Relaxed structures: MoTe2 on WTe2

In the stack, the two sheets are strained by up to about 3% to share a cell.

The stack (Mo7Te28W7), relaxed in r2SCAN+rVV10:
42
Lattice="9.3714 0 0 4.6857 8.1159 0 0 0 25.0926" pbc="T T F"
Te 4.017 0.773 7
Te 10.041 1.932 6.999
Te 6.694 3.092 7
Te 3.347 4.251 7
Te 9.371 5.411 7
Te 6.025 6.57 6.999
Te 12.049 7.729 6.999
W -0.001 0 8.797
W 6.024 1.16 8.799
W 2.677 2.319 8.798
W 8.702 3.479 8.798
W 5.356 4.637 8.798
W 11.379 5.796 8.798
W 8.034 6.957 8.798
Te 4.015 0.776 10.601
Te 10.037 1.934 10.598
Te 6.695 3.091 10.602
Te 3.348 4.25 10.601
Te 9.373 5.411 10.602
Te 6.027 6.571 10.593
Te 12.047 7.725 10.598
Te 7.674 0.561 14.502
Te 1.653 1.715 14.502
Te 4.995 2.875 14.498
Te 8.342 4.033 14.498
Te 11.688 5.196 14.499
Te 5.663 6.351 14.507
Te 9.012 7.511 14.499
Mo 0.31 0.171 16.299
Mo 3.658 1.329 16.298
Mo 7.004 2.49 16.298
Mo 10.351 3.649 16.297
Mo 4.325 4.807 16.298
Mo 7.674 5.966 16.298
Mo 11.02 7.127 16.298
Te 7.673 0.557 18.093
Te 1.649 1.716 18.093
Te 4.996 2.875 18.093
Te 8.343 4.035 18.093
Te 11.689 5.194 18.093
Te 5.665 6.353 18.094
Te 9.012 7.513 18.093
